Relaxed crystal structures

MgZn3Se4 (P-43m), relaxed in HSE06:
{"group": "P-43m", "cell": {"a": 5.765}, "sites": [["Mg", "1a", 0, 0, 0], ["Zn", "3c", 0, 0.5, 0.5], ["Se", "4e", 0.2556, 0.2556, 0.2556]]}

Zn3BeTe4 (P-43m), relaxed in HSE06:
{"group": "P-43m", "cell": {"a": 6.015}, "sites": [["Zn", "3c", 0, 0.5, 0.5], ["Be", "1a", 0, 0, 0], ["Te", "4e", 0.2377, 0.2377, 0.2377]]}
